Relaxed crystal structures

Ta3Pb (Pm-3n), relaxed in r2SCAN:
{"group": "Pm-3n", "cell": {"a": 5.341}, "sites": [["Ta", "6c", 0.25, 0, 0.5], ["Pb", "2a", 0, 0, 0]]}

Hf3Sn (Pm-3n), relaxed in r2SCAN:
{"group": "Pm-3n", "cell": {"a": 5.569}, "sites": [["Hf", "6c", 0.25, 0, 0.5], ["Sn", "2a", 0, 0, 0]]}

Zr3Ag (Pm-3n), relaxed in r2SCAN:
{"group": "Pm-3n", "cell": {"a": 5.547}, "sites": [["Zr", "6c", 0.25, 0, 0.5], ["Ag", "2a", 0, 0, 0]]}
